Relaxed structures: P42/m PdS(101) on F-43m CdTe(110)

1 cell of PdS(101) on 2 of CdTe(110), with [010] along [001]; the film is strained by +1.2% and −0.1% in the plane and −0.6% along its normal. The learned potential PET-MAD placed the film on the substrate, for up to three pairs of terminations. DFT then relaxed up to 6 Å on each side of the interface, with the rest of the substrate held and the rest of the film rigid, and the same atoms of each slab alone.

The strained slab of P42/m PdS(101) alone (40 Pd and 40 S atoms), relaxed in r2SCAN+rVV10:
80
Lattice="0 6.5269 0 -9.2304 0 0 0 0 35.84" pbc="T T F"
S -2.379 4.561 6.835
S -7.041 5.078 6.829
Pd -0.062 4.798 6.889
Pd -5.767 3.427 7.851
Pd -3.23 6.413 7.879
S -8.695 1.228 8.527
S -4.067 1.982 8.584
Pd -2.084 3.174 8.728
Pd -6.725 6.525 8.666
S -4.837 5.234 8.906
S -0.171 4.419 9.068
Pd -7.796 2.956 9.868
Pd -0.87 6.482 9.941
S -6.479 1.185 10.653
S -1.863 1.946 10.684
Pd -4.185 1.643 10.898
Pd -4.485 4.757 11.174
S -6.806 4.455 11.395
S -2.204 5.188 11.407
Pd -0.872 3.407 12.215
Pd -7.761 6.457 12.182
S -3.905 1.189 13.173
S -8.532 1.945 13.158
Pd -6.577 3.197 13.335
Pd -1.96 6.458 13.333
S -4.617 4.444 13.51
S -0.019 5.199 13.495
Pd -3.045 2.979 14.453
Pd -5.391 6.457 14.484
S -1.734 1.19 15.268
S -6.358 1.939 15.271
Pd -8.68 1.61 15.485
Pd -8.968 4.777 15.774
S -2.058 4.452 15.986
S -6.683 5.197 15.988
Pd -5.369 3.407 16.805
Pd -3.027 6.457 16.772
S -3.798 1.945 17.748
S -8.402 1.189 17.763
Pd -1.843 3.197 17.925
Pd -6.457 6.458 17.922
S -9.114 4.444 18.1
S -4.515 5.199 18.085
Pd -7.542 2.979 19.043
Pd -0.657 6.457 19.074
S -6.231 1.19 19.858
S -1.624 1.939 19.861
Pd -3.947 1.61 20.075
Pd -4.234 4.777 20.363
S -6.555 4.452 20.576
S -1.95 5.197 20.578
Pd -0.635 3.407 21.395
Pd -7.524 6.457 21.362
S -8.295 1.945 22.338
S -3.668 1.189 22.353
Pd -6.34 3.197 22.515
Pd -1.723 6.458 22.512
S -4.38 4.444 22.69
S -9.012 5.199 22.674
Pd -2.808 2.979 23.633
Pd -5.154 6.457 23.664
S -1.472 1.194 24.432
S -6.1 1.935 24.438
Pd -8.413 1.608 24.661
Pd -8.721 4.744 24.949
S -1.812 4.439 25.169
S -6.429 5.196 25.197
Pd -2.788 6.432 25.917
Pd -5.101 3.426 25.968
S -3.488 1.964 26.786
S -8.068 1.144 26.923
Pd -1.585 3.223 27.146
Pd -6.173 6.383 27.181
S -8.835 4.402 27.273
S -4.201 5.157 27.334
Pd -0.468 6.483 27.942
Pd -7.112 2.964 27.971
S -5.844 1.306 28.995
Pd -3.604 1.574 28.968
S -1.304 1.807 29.015

The interface (20 Cd, 40 Pd, 40 S and 20 Te atoms), relaxed in r2SCAN+rVV10:
120
Lattice="0 6.5269 0 -9.2304 0 0 0 0 60.48" pbc="T T F"
Te -4.618 5.041 7.935
Te -0.002 5.041 7.935
Cd -6.927 3.733 8.741
Cd -2.311 3.733 8.741
Cd -4.616 6.459 10.355
Cd -0.001 6.459 10.355
Te -6.926 1.579 10.483
Te -2.31 1.579 10.483
Cd -6.923 3.264 12.746
Cd -2.308 3.264 12.746
Te -4.615 4.895 12.746
Te 0 4.895 12.746
Cd -4.615 0 15.053
Cd 0 0 15.053
Te -6.923 1.632 15.053
Te -2.308 1.632 15.053
Cd -6.923 3.264 17.361
Cd -2.308 3.264 17.361
Te -4.615 4.895 17.361
Te 0 4.895 17.361
Cd -4.615 0 19.668
Cd 0 0 19.668
Te -6.923 1.632 19.668
Te -2.308 1.632 19.668
Cd -6.923 3.264 21.976
Cd -2.308 3.264 21.976
Te -4.615 4.895 21.976
Te 0 4.895 21.976
Cd -4.615 0 24.284
Cd 0 0 24.284
Te -6.923 1.632 24.284
Te -2.308 1.632 24.284
Cd -7.061 3.579 26.607
Te -4.49 4.817 26.553
Cd -2.323 3.019 26.697
Te -0.238 4.964 26.685
Te -6.279 1.226 27.945
Cd -3.615 5.505 29.249
Te -2.561 1.734 29.369
Cd -0.606 5.877 29.36
S -6.943 4.11 29.539
Pd -5.005 2.831 29.586
S -7.674 0.839 29.902
Pd -6.085 5.854 30.836
Pd -8.31 2.847 30.9
S -4.663 4.129 31.514
S -0.103 4.828 31.586
Pd -2.425 4.585 31.655
Pd -2.636 1.16 32.067
S -4.981 0.852 32.252
S -0.396 1.548 32.329
Pd -5.976 2.834 33.027
Pd -8.297 6.319 33.09
S -2.108 4.088 34.042
S -6.723 4.845 34.03
Pd -0.146 2.833 34.228
Pd -4.76 6.088 34.194
S -2.818 0.811 34.387
S -7.424 1.573 34.371
Pd -1.23 5.876 35.328
Pd -3.576 2.828 35.36
S -9.15 4.088 36.144
S -4.543 4.836 36.147
Pd -6.865 4.507 36.36
Pd -7.153 1.148 36.649
S -0.243 0.823 36.862
S -4.868 1.568 36.863
Pd -1.212 2.828 37.647
Pd -3.554 6.305 37.681
S -6.587 4.087 38.639
S -1.983 4.843 38.623
Pd -4.642 2.828 38.798
Pd -0.028 6.094 38.801
S -7.299 0.814 38.975
S -2.701 1.569 38.96
Pd -8.073 2.828 39.95
Pd -5.727 5.876 39.918
S -4.416 4.088 40.734
S -9.04 4.836 40.737
Pd -2.132 4.507 40.95
Pd -2.42 1.148 41.239
S -4.74 0.823 41.451
S -0.135 1.568 41.453
Pd -5.709 2.828 42.237
Pd -8.051 6.305 42.27
S -1.853 4.087 43.228
S -6.48 4.843 43.213
Pd -9.139 2.828 43.388
Pd -4.525 6.094 43.391
S -7.197 1.569 43.55
S -2.566 0.814 43.565
Pd -3.339 2.828 44.539
Pd -0.993 5.876 44.508
S -8.913 4.088 45.324
S -4.306 4.836 45.326
Pd -6.629 4.507 45.54
Pd -6.916 1.148 45.829
S -0.007 0.823 46.041
S -4.631 1.568 46.043
Pd -0.975 2.828 46.827
Pd -3.317 6.305 46.86
S -6.333 4.095 47.809
S -1.725 4.85 47.751
Pd -4.408 2.808 47.982
Pd -9.01 6.083 47.977
S -7.042 0.792 48.148
S -2.456 1.568 48.156
Pd -7.78 2.81 49.128
Pd -5.454 5.888 49.097
S -4.114 4.07 49.943
S -8.807 4.761 49.894
Pd -1.89 4.521 50.064
Pd -2.144 1.115 50.432
S -4.445 0.902 50.701
S -8.984 1.601 50.752
Pd -5.696 2.864 51.392
Pd -7.837 6.174 51.374
Pd -4.473 5.423 51.774
S -7.575 1.755 52.357
S -6.483 4.765 52.535

The strained slab of P42/m PdS(101) alone (40 Pd and 40 S atoms), relaxed in r2SCAN+rVV10:
80
Lattice="0 6.5269 0 -9.2304 0 0 0 0 38.4" pbc="T T F"
S -6.938 4.167 7.709
S -7.333 1.048 7.904
Pd -5.641 2.461 8.516
Pd -8.429 2.904 9.035
Pd -6.076 5.925 9.009
S -0.157 4.925 9.68
S -4.629 4.171 9.769
Pd -2.349 4.532 10.063
Pd -2.599 1.108 10.348
S -4.925 0.938 10.402
S -0.358 1.524 10.492
Pd -8.26 6.296 11.23
Pd -5.878 2.889 11.335
S -6.704 4.859 12.235
S -2.014 4.08 12.258
Pd -0.078 2.817 12.398
Pd -4.742 6.106 12.387
S -2.796 0.815 12.614
S -7.369 1.556 12.559
Pd -3.54 2.845 13.544
Pd -1.194 5.893 13.513
S -9.114 4.105 14.329
S -4.507 4.854 14.331
Pd -6.83 4.525 14.545
Pd -7.118 1.165 14.834
S -0.208 0.84 15.046
S -4.833 1.585 15.048
Pd -1.177 2.845 15.832
Pd -3.519 6.322 15.865
S -6.551 4.104 16.823
S -1.948 4.86 16.808
Pd -4.606 2.846 16.983
Pd -9.223 6.112 16.985
S -2.665 1.587 17.145
S -7.264 0.832 17.16
Pd -8.037 2.845 18.134
Pd -5.691 5.893 18.103
S -4.381 4.105 18.918
S -9.004 4.854 18.921
Pd -2.096 4.525 19.135
Pd -2.384 1.165 19.423
S -4.705 0.84 19.636
S -0.099 1.585 19.638
Pd -5.673 2.845 20.422
Pd -8.015 6.322 20.455
S -1.818 4.104 21.413
S -6.444 4.86 21.398
Pd -9.103 2.846 21.572
Pd -4.49 6.112 21.575
S -2.53 0.832 21.75
S -7.162 1.587 21.735
Pd -3.303 2.845 22.724
Pd -0.957 5.893 22.693
S -8.877 4.105 23.508
S -4.271 4.854 23.511
Pd -6.593 4.525 23.725
Pd -6.881 1.165 24.013
S -9.201 0.84 24.226
S -4.596 1.585 24.228
Pd -0.94 2.845 25.011
Pd -3.282 6.322 25.045
S -1.689 4.868 25.936
S -6.298 4.112 25.993
Pd -4.372 2.826 26.166
Pd -8.975 6.1 26.161
S -7.006 0.809 26.332
S -2.42 1.585 26.34
Pd -7.745 2.828 27.312
Pd -5.418 5.906 27.281
S -4.079 4.088 28.127
S -8.771 4.778 28.078
Pd -1.854 4.538 28.249
Pd -2.109 1.133 28.617
S -4.409 0.92 28.886
S -8.948 1.619 28.937
Pd -5.66 2.881 29.576
Pd -7.802 6.191 29.559
Pd -4.437 5.441 29.958
S -7.54 1.773 30.541
S -6.448 4.782 30.72
